Relaxed structures from a DFT study of these cases:
- an O vacancy with added NH near the interface of amorphous SiO2 on amorphous InGaZnO4 (model 2)
- an O vacancy near the interface of amorphous SiO2 on amorphous InGaZnO4 (model 2)

They can include metastable forms and reference structures, such as a clean host or a free molecule. Learned potentials proposed many of the starting structures, and made any amorphous part.

A periodic cell (Ga20HIn20NO149Si35Zn20, charge +4), relaxed in r2SCAN:
246
Lattice="11 0 0 0 11 0 0 0 26.7144" pbc="T T T"
O 4.64 2.998 0.009
H 0.848 7.363 0.021
O 1.675 6.834 0.12
O 6.404 0.917 0.284
O 10.511 8.129 0.361
O 7.178 3.41 0.531
O 7.272 6.491 0.515
Zn 10.417 3.196 0.587
Zn 5.298 10.298 0.571
Zn 8.149 0.989 1.013
O 6.679 8.917 1.006
O 9.302 10.531 1.06
Zn 3.016 7.868 1.301
Ga 2.293 10.757 1.308
N 10.123 7.778 1.462
O 4.307 6.508 1.677
Zn 1.968 2.838 1.81
O 9.235 2.318 1.882
O 1.662 9.189 1.932
O 4.064 10.99 1.872
O 0.471 4.258 1.98
O 1.307 1.086 2.127
Zn 0.162 6.262 2.287
In 6.151 6.673 2.446
In 8.399 9.209 2.465
In 7.681 3.35 2.836
Zn 10.427 0.965 2.852
O 3.334 3.464 2.899
O 1.821 6.889 2.973
In 3.266 5.462 3.24
O 7.944 7.335 3.256
O 6.341 4.79 3.372
O 6.458 1.83 3.467
Ga 4.625 10.335 3.526
O 8.96 10.846 3.643
Ga 1.803 8.648 3.755
Zn 4.638 2.437 3.921
O 3.673 8.836 3.936
O 6.439 10.031 3.903
In 0.094 3.972 4.078
O 8.966 4.178 4.303
O 10.494 6.338 4.251
O 0.193 1.964 4.401
Zn 1.847 0.964 4.541
O 4.612 6.395 4.526
Ga 7.277 0.643 4.643
O 3.843 0.678 4.551
Ga 8.689 6.091 4.614
O 0.941 10.095 4.661
Ga 5.775 5.063 5.19
O 1.65 4.799 5.255
Zn 9.907 10.848 5.405
O 4.507 3.672 5.503
O 7.093 6.599 5.532
Zn 6.915 8.683 5.491
Ga 3.864 7.783 5.601
O 1.924 7.866 5.628
O 8.649 1.396 5.712
Ga 2.811 3.719 6.248
In 0.414 6.433 6.232
O 8.504 9.551 6.231
O 6.24 0.909 6.346
O 5.134 9.055 6.282
O 2.377 1.899 6.377
In 9.014 3.307 6.501
O 6.954 4.239 6.452
Ga 1.126 9.562 6.514
In 4.309 0.149 6.6
O 9.361 5.576 6.599
O 0.011 0.054 7.002
O 4.145 6.69 7.142
Ga 7.602 5.893 7.288
O 2.696 10.023 7.322
Zn 6.21 2.655 7.362
O 10.893 3.176 7.444
O 10.901 8.383 7.351
Zn 7.952 0.374 7.475
Ga 0.852 1.584 7.451
O 7.383 7.63 7.94
Zn 5.468 7.92 7.915
Ga 8.976 8.634 7.858
O 2.759 4.216 8.037
O 8.085 2.299 8.206
O 1.038 6.104 8.259
Ga 2.976 6.194 8.466
O 4.468 0.654 8.669
Zn 0.754 4.267 8.804
Zn 3.386 2.543 8.936
O 8.284 10.043 8.943
O 5.396 3.13 9.011
O 7.247 5.265 9.041
O 1.656 1.55 9.118
O 9.695 7.31 9.237
Ga 0.511 7.835 9.202
In 3.401 9.846 9.295
O 2.398 7.883 9.383
O 5.075 8.577 9.648
Ga 8.607 2.681 9.933
Ga 5.663 4.7 9.925
O 4.215 5.882 9.857
Ga 8.66 5.996 10.017
O 9.986 1.485 10.174
Zn 9.684 10.577 10.224
O 9.377 4.337 10.447
O 0.217 9.361 10.376
In 5.263 1.4 10.534
Ga 0.697 1.98 10.615
In 6.925 8.935 10.591
O 1.074 3.847 10.785
O 3.742 2.782 10.892
O 3.388 10.8 11.131
O 7.318 2.105 11.15
Ga 4.024 7.203 11.206
O 7.998 7.125 11.305
O 5.992 10.676 11.447
Ga 2.767 4.038 11.7
O 6.033 4.839 11.714
O 8.596 9.785 11.739
In 1.539 10.128 11.828
Zn 10.58 4.666 12.016
O 10.977 6.538 12.118
O 2.865 8.366 12.143
O 0.881 1.123 12.195
O 5.511 7.94 12.18
O 3.127 5.788 12.275
In 9.668 8.114 12.435
Zn 6.966 3.434 12.643
In 7.485 0.409 12.691
In 4.393 9.779 12.85
In 6.806 6.391 12.957
Zn 1.587 7.106 13.02
O 2.504 3.541 13.444
O 0.426 9 13.425
O 6.191 1.99 13.585
O 8.118 4.718 13.577
O 10.423 3.584 13.668
O 9.031 0.759 13.902
O 2.5 10.491 13.858
In 0.975 2.145 13.984
O 8.366 7.453 13.994
O 5.691 10.621 14.223
In 3.455 5.139 14.341
O 5.327 6.174 14.518
Si 9.21 4.128 14.646
Si 1.21 9.881 14.598
Si 5.637 1.126 14.852
O 0.217 0.109 15.012
O 2.128 6.623 14.998
Si 9.574 10.997 15.187
O 4.168 1.654 15.266
O 9.051 9.485 15.316
O 8.453 3.004 15.503
Si 8.233 8.113 15.475
O 4.045 8.252 15.61
O 9.831 5.153 15.746
O 1.663 2.532 15.817
Si 5.329 7.269 15.76
O 6.634 8.191 15.755
O 1.496 9.007 15.904
O 6.641 1.216 16.119
Si 2.538 7.793 16.078
Si 3.189 2.5 16.221
O 3.821 4.102 16.24
O 9.225 0.733 16.566
Si 8.063 1.848 16.561
O 8.832 7.302 16.715
O 5.094 6.33 17.059
Si 9.458 5.881 17.153
O 6.13 3.955 17.444
Si 4.775 4.791 17.437
O 2.58 7.44 17.638
O 3.287 1.984 17.728
O 8.066 2.414 18.061
O 8.407 5.055 18.065
O 10.729 6.188 18.097
O 0.868 0.802 18.333
Si 7.422 3.834 18.427
Si 2.113 1.775 18.811
O 4.028 4.681 18.84
O 9.959 9.786 19.039
Si 2.648 7.875 19.204
O 1.474 3.194 19.251
Si 10.917 0.06 19.422
O 3.024 9.421 19.471
Si 10.924 6.539 19.673
O 1.23 7.463 19.846
O 2.922 1.049 20.018
O 6.965 3.785 19.956
O 3.773 7.018 19.966
O 9.971 1.135 20.212
Si 3.878 5.449 20.266
O 9.712 7.438 20.28
Si 9.301 8.998 20.332
O 0.076 5.124 20.476
O 7.683 9.097 20.531
Si 2.54 10.56 20.526
Si 1.255 4.016 20.621
O 0.941 10.488 20.556
O 2.602 4.818 21.019
O 5.154 5.269 21.203
Si 6.505 4.431 21.344
Si 9.395 0.561 21.618
O 9.737 9.934 21.64
O 7.771 0.556 21.674
O 5.543 10.036 21.654
O 0.991 2.904 21.776
O 7.679 5.458 21.756
Si 7.14 10.038 21.753
O 3.057 10.418 22.045
O 6.183 3.255 22.419
O 10.046 1.435 22.825
Si 4.483 10.523 22.76
Si 0.437 2.212 23.094
Si 8.328 5.943 23.13
O 4.95 0.996 23.25
O 8.922 7.442 23.174
O 7.462 9.551 23.289
O 9.625 5.004 23.408
Si 5.415 2.487 23.581
O 1.403 1.196 23.963
Si 8.673 8.788 24.031
O 4.43 9.611 24.09
O 4.04 3.2 24.151
O 0.379 3.371 24.242
O 7.245 5.687 24.302
O 10.003 9.643 24.332
Si 10.699 4.779 24.552
O 0.858 5.912 24.573
O 3.132 7.36 24.706
O 6.446 2.525 24.878
Si 4.22 8.474 25.185
Si 2.205 6.244 25.386
O 5.633 7.74 25.5
Si 1.26 1.344 25.57
Si 3.504 3.427 25.644
O 8.176 8.378 25.56
O 3.034 4.939 25.821
O 9.932 4.646 26.024
In 7.842 4.918 26.005
O 10.749 1.586 26.147
In 10.427 10.337 26.126
O 2.26 2.487 26.205
O 1.588 10.869 26.244
Si 6.925 7.889 26.437
Si 6.122 2.422 26.462
O 3.817 9.153 26.61

A periodic cell (Ga20HIn20NO149Si35Zn20, charge +3, net moment 1 μB), relaxed in r2SCAN:
246
Lattice="11 0 0 0 11 0 0 0 26.7144" pbc="T T T"
O 4.587 2.951 0.037
O 3.818 9.107 0.077
O 6.646 0.961 0.237
H 9.956 6.53 0.211
Zn 8.953 0.864 0.287
O 6.57 6.528 0.36
Zn 10.489 3.4 0.545
O 7.093 3.507 0.55
Zn 5.369 10.494 0.497
O 6.661 9.069 0.853
O 9.608 10.148 0.951
N 9.768 6.474 1.216
Zn 2.86 7.713 1.252
Ga 2.388 10.766 1.318
O 8.82 5.58 1.444
O 9.321 2.282 1.678
Zn 2.075 2.808 1.695
O 4.088 6.328 1.713
O 4.121 0.087 1.84
O 1.509 9.225 1.831
O 0.61 4.21 2.017
O 1.43 1.06 2.236
In 8.153 9.517 2.35
In 5.946 6.704 2.383
Zn 0.164 6.266 2.468
Zn 10.477 0.979 2.691
In 7.793 3.318 2.654
O 3.311 3.404 2.964
O 1.793 6.937 2.999
O 7.662 7.659 3.214
O 6.785 5.041 3.428
In 3.143 5.393 3.369
O 8.911 0.071 3.503
Ga 4.626 10.362 3.476
O 6.488 2.041 3.562
Ga 1.753 8.666 3.724
O 6.446 10.201 3.739
O 3.63 8.863 3.825
Zn 4.652 2.44 3.954
In 0.119 3.782 4.031
Ga 8.455 6.054 4.164
O 9.066 4.104 4.28
O 10.27 6.483 4.266
Zn 1.898 0.935 4.433
O 0.155 1.798 4.427
O 4.671 6.42 4.438
O 3.879 0.662 4.552
Ga 7.319 0.762 4.611
O 0.939 10.073 4.631
Zn 7.008 8.643 5.1
O 1.633 4.782 5.152
Ga 5.851 5.126 5.187
Zn 9.998 10.986 5.241
O 4.51 3.79 5.441
O 7.235 6.61 5.538
Ga 3.882 7.815 5.533
O 1.908 7.834 5.601
O 8.685 1.421 5.759
O 8.58 9.539 5.823
O 5.258 9.05 6.043
Ga 2.813 3.707 6.194
In 0.3 6.417 6.174
O 6.252 0.983 6.32
O 2.413 1.89 6.308
O 6.992 4.276 6.425
In 9.086 3.351 6.494
Ga 1.131 9.51 6.491
In 4.382 0.1 6.581
O 0.047 -0.001 6.944
O 9.539 5.418 6.956
O 4.263 6.752 7.068
O 2.769 9.889 7.247
Ga 7.769 5.901 7.255
Ga 0.904 1.529 7.396
Zn 6.22 2.739 7.356
O 10.996 3.132 7.388
O 10.835 8.325 7.379
Zn 7.978 0.58 7.454
Ga 8.992 8.881 7.48
Zn 5.75 7.968 7.665
O 2.818 4.216 7.97
O 7.702 7.642 7.978
O 1.173 6.166 8.145
O 8.091 2.43 8.203
Ga 3.111 6.177 8.379
O 4.426 0.671 8.63
Zn 0.803 4.316 8.702
O 8.422 10.181 8.667
Zn 3.405 2.519 8.883
O 5.412 3.115 9.031
O 7.263 5.309 8.999
O 1.684 1.5 9.064
Ga 0.609 7.792 9.206
In 3.435 9.804 9.245
O 5.277 8.815 9.254
O 2.554 7.768 9.533
O 4.277 5.862 9.813
Ga 5.717 4.699 9.912
Ga 8.59 2.632 9.954
Ga 8.699 5.933 10.012
O 10.085 7.13 9.97
O 0.461 9.524 10.049
Zn 9.761 10.496 10.043
O 9.971 1.435 10.1
In 5.236 1.334 10.534
Ga 0.676 1.946 10.519
In 6.844 8.83 10.55
O 9.265 4.256 10.568
O 1.021 3.82 10.696
O 3.667 2.661 10.856
O 7.299 2.011 11.142
O 3.397 10.668 11.116
O 7.834 7.024 11.237
Ga 3.746 7.099 11.177
O 5.97 10.589 11.435
O 8.618 9.683 11.511
Ga 2.695 3.926 11.649
O 5.983 4.705 11.726
In 1.495 10.102 11.775
O 5.327 7.859 11.983
O 0.85 1.101 12.113
Zn 10.526 4.549 12.051
O 3.009 5.676 12.218
In 9.597 7.935 12.257
O 2.708 8.278 12.259
In 7.508 0.309 12.578
O 10.824 6.324 12.609
Zn 6.951 3.338 12.681
In 4.312 9.668 12.837
In 6.684 6.321 12.889
Zn 1.465 7.04 13.145
O 0.264 9.039 13.296
O 2.437 3.437 13.395
O 6.151 1.842 13.533
O 8.04 4.66 13.642
O 10.313 3.411 13.677
O 2.378 10.481 13.828
O 8.935 0.584 13.909
O 8.186 7.496 13.869
In 0.912 2.027 13.951
O 5.565 10.489 14.227
In 3.387 5.028 14.29
O 5.214 6.148 14.444
Si 1.08 9.822 14.512
Si 9.145 4.017 14.671
Si 5.563 1.005 14.805
O 0.123 0.037 15.036
O 2.081 6.479 15.018
O 4.106 1.584 15.218
Si 9.486 10.869 15.217
Si 8.123 8.016 15.407
O 9.021 9.346 15.402
O 8.344 2.899 15.509
O 3.942 8.203 15.567
Si 5.229 7.221 15.706
O 6.529 8.143 15.723
O 1.598 2.471 15.771
O 9.827 4.97 15.805
O 1.36 8.867 15.767
Si 2.446 7.713 16.029
O 6.54 1.103 16.095
Si 3.122 2.417 16.177
O 3.773 4.012 16.2
O 9.116 0.63 16.575
Si 7.951 1.741 16.561
O 8.659 7.086 16.591
O 5.003 6.26 16.989
Si 9.373 5.76 17.155
Si 4.696 4.729 17.402
O 6.051 3.9 17.475
O 2.469 7.4 17.592
O 3.177 1.901 17.686
O 7.93 2.29 18.069
O 8.361 4.918 18.092
O 10.575 6.21 18.136
O 0.735 0.768 18.403
Si 7.34 3.729 18.455
Si 2.019 1.734 18.795
O 3.917 4.659 18.789
Si 2.559 7.856 19.145
O 1.421 3.168 19.243
O 9.838 9.757 19.25
O 2.948 9.409 19.35
Si 10.84 0.025 19.547
Si 10.852 6.518 19.71
O 1.156 7.457 19.817
O 3.69 7.01 19.902
O 2.875 1.027 19.979
O 6.915 3.698 19.995
Si 3.822 5.445 20.211
O 9.927 1.107 20.366
O 9.697 7.404 20.439
O 0.06 5.089 20.475
Si 2.54 10.524 20.462
Si 1.236 3.978 20.628
Si 9.294 8.962 20.598
O 0.945 10.447 20.599
O 2.586 4.788 21.006
O 7.708 9.014 20.991
O 5.146 5.329 21.082
Si 6.443 4.437 21.34
Si 9.412 0.552 21.804
O 1.013 2.846 21.777
O 7.633 5.438 21.76
O 9.832 9.94 21.847
O 3.2 10.318 21.9
O 7.797 0.502 21.975
Si 7.278 9.968 22.255
O 6.011 3.332 22.441
O 5.69 9.867 22.359
Si 4.382 10.587 22.932
O 10.07 1.477 22.954
Si 8.347 5.831 23.136
O 4.726 1.138 23.217
Si 0.494 2.217 23.151
O 9.686 4.909 23.255
O 8.944 7.335 23.256
Si 5.261 2.592 23.633
O 7.883 9.616 23.746
O 1.387 1.162 24.048
O 0.515 3.42 24.239
O 3.924 3.353 24.248
O 7.306 5.506 24.317
Si 8.942 8.542 24.335
O 3.908 9.909 24.327
Si 10.736 4.799 24.444
O 0.848 5.977 24.473
O 3.173 7.34 24.844
O 10.373 9.069 24.822
O 6.332 2.535 24.875
O 5.672 8.224 25.21
Si 4.093 8.617 25.258
Si 2.043 6.365 25.486
Si 1.132 1.264 25.649
O 8.265 7.927 25.732
Si 3.386 3.488 25.758
O 9.943 4.689 25.886
O 2.76 4.965 26.018
O 10.656 1.665 26.193
In 7.835 5.103 26.176
O 2.18 2.437 26.293
Si 6.774 7.963 26.349
O 1.575 10.84 26.335
Si 6.133 2.435 26.48
O 1.355 7.219 26.708
In 0.202 9.141 26.667

A periodic cell (Ga20HIn20NO149Si35Zn20, charge +1, net moment 1 μB), relaxed in r2SCAN:
246
Lattice="11 0 0 0 11 0 0 0 26.7144" pbc="T T T"
In 8.371 5.584 0.065
N 10.107 7.26 0.115
O 3.424 9.035 0.099
O 6.896 1.286 0.163
O 1.482 6.555 0.164
Zn 8.87 1.016 0.258
Zn 10.633 3.21 0.584
O 7.167 3.839 0.598
Zn 5.607 0.082 0.791
O 6.888 6.885 0.802
O 6.498 9.389 0.94
Ga 2.392 10.457 1.115
O 9.477 10.384 1.15
Zn 2.709 7.591 1.295
Zn 0.133 5.999 1.556
Zn 2.246 2.534 1.721
O 4.04 6.29 1.738
O 4.055 0.027 1.79
O 9.373 2.285 1.753
O 1.29 9.082 1.761
O 0.84 4.025 1.913
O 1.455 0.831 2.082
O 9.199 5.409 2.076
In 8.012 9.56 2.479
Zn 10.435 0.77 2.575
In 5.812 6.716 2.613
In 7.938 3.495 2.698
O 3.393 3.366 2.936
O 1.385 6.725 2.934
In 2.948 5.346 3.303
O 6.561 2.155 3.481
O 7.513 7.769 3.465
Ga 4.485 10.26 3.473
O 8.844 0.029 3.65
Ga 1.448 8.489 3.641
O 6.894 5.197 3.671
O 3.407 8.775 3.668
O 6.319 10.306 3.724
Ga 8.699 6.112 3.798
In 0.193 3.686 3.892
Zn 4.725 2.47 3.981
Zn 1.865 0.772 4.229
O 0.184 1.695 4.286
O 9.261 4.155 4.418
O 4.519 6.365 4.433
O 3.804 0.668 4.457
Ga 7.263 0.841 4.591
O 0.828 10.009 4.584
O 9.985 6.987 4.696
O 1.626 4.705 5.107
Zn 10.017 0.148 5.25
Zn 6.897 8.706 5.23
Ga 5.804 5.219 5.335
O 4.567 3.762 5.515
O 1.76 7.808 5.533
Ga 3.688 7.811 5.45
O 8.627 1.468 5.753
O 5.011 9.111 5.9
O 8.318 9.671 6.133
Ga 2.82 3.684 6.187
In 0.203 6.415 6.245
O 6.644 6.82 6.178
O 6.158 1.033 6.26
O 2.452 1.855 6.352
O 7.061 4.297 6.428
In 4.238 0.202 6.525
In 9.09 3.355 6.482
Ga 1.08 9.523 6.454
O 0.028 0.045 6.931
O 3.937 6.777 7.025
O 9.543 5.352 7.237
O 2.694 9.916 7.245
Zn 6.208 2.767 7.328
Zn 7.888 0.488 7.391
Ga 0.935 1.546 7.443
O 10.973 3.109 7.429
Ga 7.737 5.877 7.371
Zn 5.519 7.828 7.504
O 10.88 8.397 7.492
Ga 9.052 8.908 7.615
O 2.859 4.196 7.933
O 8.065 2.365 8.187
O 1.074 6.147 8.234
Ga 2.981 6.044 8.39
O 8.209 7.477 8.4
O 4.423 0.679 8.601
Zn 0.088 4.519 8.797
O 8.388 10.196 8.82
Zn 3.355 2.57 8.902
O 5.411 3.118 9.032
O 5.424 8.829 9.05
O 1.693 1.476 9.118
O 7.196 5.304 9.099
In 3.531 9.783 9.186
Ga 0.669 7.887 9.277
O 2.582 7.813 9.566
O 4.196 5.839 9.817
Ga 8.734 6.215 9.848
Ga 8.613 2.755 9.881
Ga 5.66 4.703 9.949
O 0.515 9.638 10.077
Zn 9.834 10.618 10.086
O 9.98 1.556 10.186
O 9.5 4.431 10.209
O 10.34 7.12 10.27
In 7.027 8.966 10.334
In 5.275 1.38 10.462
Ga 0.713 2.022 10.551
O 1.052 3.862 10.814
O 3.697 2.692 10.877
O 7.355 2.185 11.133
O 3.503 10.647 11.081
Ga 3.717 7.131 11.159
O 7.894 7.152 11.214
O 6.104 10.661 11.329
O 8.733 9.765 11.557
Ga 2.741 3.966 11.685
O 5.903 4.782 11.778
In 1.587 10.155 11.787
O 5.331 7.915 11.869
Zn 10.589 4.71 11.954
O 0.93 1.143 12.131
O 3.005 5.731 12.257
In 9.67 7.978 12.29
O 2.734 8.31 12.305
In 7.636 0.422 12.48
Zn 6.919 3.425 12.693
In 6.697 6.449 12.806
In 4.422 9.69 12.773
O 10.807 6.338 12.88
Zn 1.484 7.1 13.218
O 0.334 9.082 13.348
O 6.21 1.86 13.505
O 2.57 3.474 13.451
O 8.084 4.768 13.542
O 10.34 3.484 13.609
O 2.466 10.52 13.834
O 9.022 0.754 13.866
In 0.951 2.135 13.928
O 8.176 7.61 13.865
O 5.656 10.494 14.203
In 3.471 5.117 14.296
O 5.284 6.266 14.44
Si 1.167 9.884 14.532
Si 9.177 4.12 14.58
Si 5.641 1.012 14.774
O 0.191 0.1 15.031
O 2.193 6.549 15.126
Si 9.547 0.015 15.169
O 4.171 1.548 15.203
O 8.304 3.055 15.441
Si 8.192 8.134 15.396
O 8.979 9.531 15.362
O 9.872 5.036 15.741
O 4.052 8.274 15.69
O 1.665 2.496 15.764
Si 5.316 7.261 15.756
O 1.467 8.957 15.814
O 6.632 8.152 15.861
O 6.609 1.183 16.077
Si 3.198 2.416 16.137
Si 2.545 7.801 16.119
O 3.918 3.984 16.165
O 9.207 0.823 16.518
Si 8.001 1.891 16.516
O 8.928 7.27 16.527
O 5.091 6.23 16.989
Si 9.438 5.851 17.075
Si 4.669 4.744 17.449
O 3.23 1.898 17.654
O 2.561 7.534 17.701
O 5.949 3.919 17.898
O 8.268 5.106 17.911
O 8.006 2.462 18.025
O 10.629 6.135 18.133
O 0.814 0.67 18.348
Si 7.438 3.874 18.536
Si 2.057 1.692 18.739
O 3.635 4.784 18.663
O 1.393 3.098 19.19
O 9.95 9.647 19.165
Si 2.592 7.854 19.288
Si 10.88 10.966 19.485
O 3 9.378 19.619
Si 10.871 6.457 19.708
O 2.913 1.027 19.946
O 1.15 7.426 19.861
O 7.424 3.923 20.148
O 3.666 6.949 20.074
O 9.871 1.035 20.194
Si 3.773 5.351 20.183
O 9.675 7.323 20.4
O 0.084 5.029 20.469
Si 9.276 8.89 20.48
Si 1.224 3.875 20.598
O 0.935 10.518 20.649
Si 2.538 10.597 20.588
O 7.661 8.944 20.741
O 5.197 5.073 20.82
O 2.598 4.632 21.021
Si 6.523 4.402 21.408
O 7.667 0.443 21.647
Si 9.291 0.503 21.62
O 0.938 2.715 21.695
O 9.726 9.898 21.726
O 5.523 9.755 21.996
Si 7.122 9.917 21.951
O 3.119 10.6 22.077
O 6.041 3.122 22.28
O 7.294 5.506 22.284
O 9.905 1.431 22.791
Si 4.451 10.488 22.956
Si 0.357 2.1 23.056
O 5.163 0.87 23.422
O 9.558 4.957 23.413
O 8.851 7.418 23.441
Si 8.237 5.909 23.533
O 7.609 9.654 23.484
Si 5.461 2.442 23.603
O 1.231 1.029 23.932
O 4.009 3.026 24.103
O 0.385 3.303 24.127
Si 8.72 8.798 24.292
O 4.001 9.708 24.295
Si 10.696 4.69 24.495
O 0.857 5.827 24.451
O 10.077 9.519 24.732
O 6.53 2.768 24.798
O 7.51 5.696 24.935
O 3.04 7.25 24.867
Si 3.931 8.514 25.369
Si 1.086 1.119 25.549
Si 2.093 6.082 25.467
Si 3.478 3.221 25.609
O 5.452 8.004 25.554
O 2.913 4.706 25.751
O 8.028 8.445 25.75
H 10.378 7.021 25.869
O 10.115 4.553 26.017
O 10.654 1.589 26.149
O 2.286 2.176 26.137
O 1.424 10.671 26.206
Si 6.346 2.774 26.411
O 4.712 2.884 26.645
Si 6.675 8.175 26.559
In 10.796 9.287 26.676

A periodic cell (Ga20HIn20NO149Si35Zn20, charge +3, net moment 1 μB), relaxed in r2SCAN:
246
Lattice="11 0 0 0 11 0 0 0 26.7144" pbc="T T T"
Zn 8.759 1.051 0.236
O 6.758 1.159 0.237
Zn 10.46 3.292 0.428
O 1.334 6.105 0.422
O 7.13 3.739 0.484
Zn 5.38 10.783 0.459
O 6.723 6.681 0.656
O 6.554 9.26 0.913
O 9.389 6.462 1.03
Ga 2.453 10.515 1.056
O 9.468 10.469 1.091
H 1.033 4.936 1.227
N 9.973 7.628 1.211
Zn 2.506 7.321 1.359
Zn 2.242 2.532 1.559
O 9.312 2.361 1.712
O 0.779 4.027 1.709
O 4.011 6.268 1.816
O 1.71 9.015 1.828
O 4.1 0.141 1.86
O 1.448 0.835 2.039
In 8.082 9.586 2.431
Zn 10.438 0.852 2.529
In 7.775 3.45 2.618
In 5.807 6.81 2.571
Zn 10.778 7.252 2.877
O 3.193 3.333 2.964
O 1.604 6.826 3.22
O 7.566 7.765 3.334
O 6.498 2.138 3.542
O 6.738 5.103 3.47
In 3.101 5.327 3.507
Ga 4.655 10.422 3.455
O 8.941 0.045 3.658
Ga 1.946 8.651 3.747
In 0.181 3.808 3.791
O 9.236 4.513 3.847
O 6.458 10.298 3.839
Zn 4.636 2.472 3.914
O 3.797 8.846 3.852
Zn 1.911 0.858 4.107
O 0.243 1.835 4.221
Ga 8.407 6.221 4.241
O 3.846 0.708 4.526
O 4.641 6.44 4.5
Ga 7.334 0.886 4.623
O 10.058 7.041 4.604
O 1.047 10.063 4.576
O 1.552 4.754 5.17
Ga 5.847 5.138 5.226
Zn 10.03 0.152 5.289
O 4.421 3.888 5.341
Zn 7.044 8.795 5.339
O 7.155 6.647 5.602
Ga 3.955 7.855 5.613
O 8.723 1.619 5.695
O 2.02 7.882 5.668
Ga 2.794 3.748 6.241
In 0.309 6.495 6.23
O 5.247 9.13 6.193
O 6.281 1.019 6.317
O 8.503 9.746 6.259
O 7.002 4.258 6.44
Ga 1.188 9.582 6.446
O 2.589 1.932 6.494
In 4.334 0.245 6.572
In 9.17 3.347 6.684
O 0.11 0.099 6.89
O 9.506 5.404 6.906
O 4.288 6.755 7.129
Ga 7.728 5.905 7.274
O 2.754 10.051 7.297
Zn 7.979 0.388 7.432
Zn 6.321 2.697 7.407
O 10.941 8.451 7.359
Ga 1.036 1.53 7.469
O 0.082 3.115 7.511
Zn 5.657 8.018 7.818
Ga 9.05 8.744 7.817
O 2.84 4.291 8.009
O 7.555 7.644 7.977
O 1.135 6.185 8.196
O 8.147 2.289 8.259
Ga 3.077 6.259 8.414
O 4.553 0.682 8.658
Zn 0.843 4.354 8.776
Zn 3.452 2.571 8.888
O 5.447 3.163 9.023
O 7.29 5.303 9.036
O 8.345 10.088 8.967
O 1.773 1.461 9.16
Ga 0.6 7.89 9.193
O 9.81 7.369 9.328
In 3.479 9.885 9.265
O 2.503 7.894 9.435
O 5.192 8.673 9.526
O 4.259 5.912 9.844
Ga 5.715 4.748 9.914
Ga 8.652 2.697 9.986
Ga 8.718 6.046 9.988
O 10.037 1.511 10.202
Zn 9.757 10.594 10.23
O 0.357 9.475 10.282
In 5.288 1.407 10.545
O 9.387 4.369 10.467
In 6.99 8.965 10.538
Ga 0.761 1.996 10.579
O 1.106 3.87 10.748
O 3.752 2.779 10.87
O 3.462 10.793 11.135
O 7.35 2.121 11.177
Ga 3.964 7.21 11.185
O 8.004 7.138 11.298
O 6.051 10.683 11.449
Ga 2.794 4.046 11.674
O 6.014 4.838 11.722
O 8.659 9.796 11.737
In 1.59 10.157 11.825
Zn 10.603 4.681 11.999
O 5.486 7.945 12.11
O 0.925 1.147 12.172
O 10.975 6.544 12.182
O 2.858 8.379 12.18
O 3.112 5.8 12.253
In 9.651 8.102 12.465
In 7.531 0.425 12.676
Zn 6.953 3.446 12.658
In 4.43 9.772 12.83
In 6.775 6.411 12.923
Zn 1.575 7.141 13.055
O 2.499 3.556 13.417
O 0.419 9.025 13.415
O 6.187 1.973 13.568
O 8.078 4.741 13.599
O 10.396 3.612 13.653
O 9.059 0.778 13.902
In 0.938 2.168 13.94
O 2.503 10.498 13.865
O 8.313 7.468 13.998
O 5.682 10.607 14.237
In 3.442 5.156 14.317
O 5.301 6.21 14.506
Si 9.185 4.143 14.643
Si 1.208 9.891 14.595
Si 5.618 1.121 14.835
O 0.214 0.11 15.031
O 2.118 6.625 15.008
O 4.143 1.662 15.219
Si 9.574 10.999 15.191
O 9.026 9.493 15.3
O 8.443 2.994 15.482
Si 8.203 8.123 15.482
O 4.024 8.256 15.659
O 1.614 2.571 15.762
O 9.801 5.151 15.761
Si 5.305 7.269 15.777
O 6.61 8.193 15.794
O 1.478 9.007 15.902
O 6.611 1.231 16.111
Si 2.514 7.791 16.101
Si 3.143 2.503 16.157
O 3.793 4.094 16.204
Si 8.04 1.852 16.549
O 9.19 0.723 16.567
O 8.829 7.316 16.71
O 5.065 6.303 17.057
Si 9.414 5.883 17.163
O 6.083 3.922 17.436
Si 4.732 4.764 17.422
O 3.179 1.943 17.645
O 2.523 7.418 17.657
O 8.055 2.429 18.043
O 8.328 5.075 18.049
O 10.668 6.167 18.13
O 0.724 0.744 18.284
Si 7.376 3.829 18.423
Si 1.981 1.734 18.704
O 3.956 4.63 18.804
O 9.859 9.701 19.094
O 1.346 3.149 19.16
Si 2.596 7.815 19.237
Si 10.807 0.004 19.414
O 2.979 9.359 19.507
Si 10.871 6.474 19.717
O 2.831 1.025 19.879
O 6.92 3.756 19.945
O 1.185 7.39 19.881
O 3.713 6.931 19.98
O 9.845 1.066 20.197
Si 3.791 5.351 20.256
O 9.682 7.372 20.364
Si 9.252 8.928 20.427
O 10.995 5.033 20.471
O 0.876 10.46 20.516
Si 2.473 10.571 20.467
Si 1.159 3.903 20.579
O 7.639 8.972 20.663
O 2.506 4.705 20.97
O 5.043 5.127 21.208
Si 6.389 4.281 21.364
Si 9.28 0.52 21.623
O 7.657 0.456 21.678
O 0.919 2.733 21.682
O 5.472 9.834 21.745
O 9.695 9.909 21.702
O 7.508 5.305 21.883
Si 7.068 9.931 21.859
O 3.022 10.606 21.964
O 6.016 3.002 22.296
O 9.892 1.459 22.792
Si 4.372 10.391 22.778
Si 0.344 2.137 23.055
O 9.664 5.021 23.249
Si 8.25 5.823 23.199
O 8.734 7.373 23.203
O 7.434 9.558 23.421
O 5.041 0.718 23.452
Si 5.386 2.294 23.581
O 1.179 1.038 23.948
O 3.933 9.314 23.889
O 3.945 2.917 24.073
O 0.418 3.362 24.117
Si 8.568 8.666 24.151
Si 10.7 4.759 24.42
O 7.308 5.517 24.459
O 0.848 5.902 24.547
O 9.912 9.413 24.613
O 6.446 2.572 24.8
Si 3.912 8.641 25.325
O 2.803 7.451 25.483
Si 0.98 1.09 25.556
Si 3.42 3.186 25.561
O 5.369 7.995 25.556
O 7.982 8.141 25.631
O 2.953 4.712 25.665
Si 2 6.032 25.675
O 9.915 4.583 25.849
O 10.547 1.623 26.1
O 2.204 2.164 26.146
O 1.233 10.626 26.246
In 8.053 5.46 26.299
Si 6.239 2.615 26.401
Si 6.635 8.056 26.517
In 10.567 9.213 26.518
O 3.764 9.781 26.478
O 4.623 2.839 26.637
